Relaxed structures: β-In0.25Ga1.75O3/β-Ga2O3 on β-Al0.25Ga1.75O3(010)

Each layer is strained to the substrate's lattice, and an alloy is one ordered cell. In a superlattice, the layers' middles were held while the interfaces relaxed.

A superlattice of the two layers (Ga53In3O84), relaxed in r2SCAN:
140
Lattice="5.785 0 0 -2.9179 11.8439 0 0 0 21.5972" pbc="T T T"
Ga 2.967 4.034 0.023
O 4.29 0.039 1.508
Ga 1.349 1.868 1.504
O 1.568 3.87 1.512
O 4.174 3.985 1.534
Ga -0.008 4.867 1.512
Ga 2.873 6.988 1.502
O -1.31 7.875 1.51
O 1.294 7.978 1.512
Ga 1.517 9.961 1.508
O -1.428 11.785 1.505
Ga 4.333 1.062 3.037
O 0.155 1.941 3.037
O 2.752 2.049 3.037
O 0.033 5.88 3.045
O 2.833 5.97 3.037
Ga -0.109 7.808 3.041
O 0.115 9.792 3.043
O 2.713 9.897 3.04
Ga -1.466 10.775 3.041
Ga 2.973 4.039 3.051
O 4.295 0.044 4.571
Ga 1.352 1.883 4.571
O 1.575 3.872 4.571
O 4.175 3.97 4.571
Ga -0.007 4.852 4.571
Ga 2.874 6.992 4.571
O -1.308 7.874 4.571
O 1.292 7.972 4.571
Ga 1.515 9.961 4.571
O -1.427 11.8 4.571
Ga 4.333 1.07 6.094
O 0.151 1.952 6.094
O 2.751 2.05 6.094
Ga 2.974 4.039 6.094
O 0.032 5.878 6.094
O 2.836 5.966 6.094
Ga -0.107 7.805 6.094
O 0.116 9.794 6.094
O 2.717 9.892 6.094
Ga -1.466 10.774 6.094
O 4.292 0.041 7.618
Ga 1.349 1.867 7.624
O 1.572 3.871 7.616
O 4.179 3.977 7.599
Ga -0.007 4.862 7.621
Ga 2.873 6.99 7.626
O -1.312 7.879 7.618
O 1.294 7.977 7.616
Ga 1.516 9.963 7.62
O -1.43 11.787 7.624
O 0.151 1.902 9.145
O 2.742 2.033 9.144
Ga 2.967 4.034 9.101
O 0.054 5.916 9.127
Ga -0.104 7.831 9.14
O 0.117 9.802 9.142
Ga 4.319 1.054 9.153
O 2.844 5.984 9.171
O 2.711 9.879 9.156
Ga -1.474 10.764 9.153
O 4.255 3.946 10.526
O 1.536 3.842 10.59
Ga 0.014 4.896 10.648
O 4.289 0.027 10.681
Ga 1.316 1.838 10.686
Ga 2.885 7.061 10.675
O -1.284 7.905 10.682
O 1.285 7.994 10.681
Ga 1.513 9.963 10.692
O -1.448 11.761 10.693
Ga 4.309 1.001 12.238
O 0.123 1.891 12.229
O 2.695 1.913 12.234
In 2.995 4.05 12.188
O 0.045 5.891 12.212
Ga -0.096 7.832 12.225
O 0.12 9.807 12.226
O 2.705 9.874 12.241
Ga -1.477 10.759 12.238
O 2.853 6.138 12.259
O 4.286 0.014 13.79
Ga 1.284 1.811 13.795
O 1.501 3.816 13.778
O 4.333 3.918 13.775
Ga 0.035 4.934 13.791
Ga 2.9 7.135 13.798
O -1.254 7.934 13.789
O 1.277 8.014 13.788
Ga 1.511 9.964 13.79
O -1.466 11.737 13.794
Ga 4.293 0.989 15.35
O 0.122 1.845 15.35
O 2.684 1.901 15.35
In 2.978 4.048 15.35
O 0.075 5.932 15.35
O 2.872 6.157 15.35
Ga -0.089 7.859 15.35
O 0.123 9.818 15.35
O 2.702 9.862 15.35
Ga -1.483 10.752 15.35
O 4.284 0.013 16.912
Ga 1.277 1.796 16.912
O 1.49 3.813 16.912
O 4.337 3.925 16.912
Ga 0.034 4.946 16.912
Ga 2.901 7.134 16.912
O -1.255 7.938 16.912
O 1.282 8.018 16.912
Ga 1.513 9.967 16.912
O -1.468 11.725 16.912
Ga 4.306 0.992 18.472
O 0.122 1.882 18.48
O 2.694 1.91 18.471
In 2.994 4.045 18.51
O 0.045 5.893 18.498
O 2.854 6.136 18.45
Ga -0.097 7.834 18.484
O 0.119 9.805 18.485
O 2.701 9.877 18.47
Ga -1.478 10.756 18.477
O 4.285 0.025 20.034
Ga 1.313 1.838 20.03
Ga 2.885 7.054 20.04
O -1.284 7.9 20.032
O 1.286 7.993 20.032
Ga 1.513 9.96 20.025
O -1.447 11.76 20.023
O 1.535 3.84 20.119
Ga 0.013 4.896 20.068
O 4.248 3.953 20.183
O 2.842 5.984 21.549
Ga 4.318 1.051 21.567
O 0.152 1.896 21.575
O 2.743 2.035 21.575
O 0.052 5.913 21.593
Ga -0.105 7.828 21.58
O 0.116 9.799 21.578
O 2.709 9.881 21.565
Ga -1.474 10.767 21.57
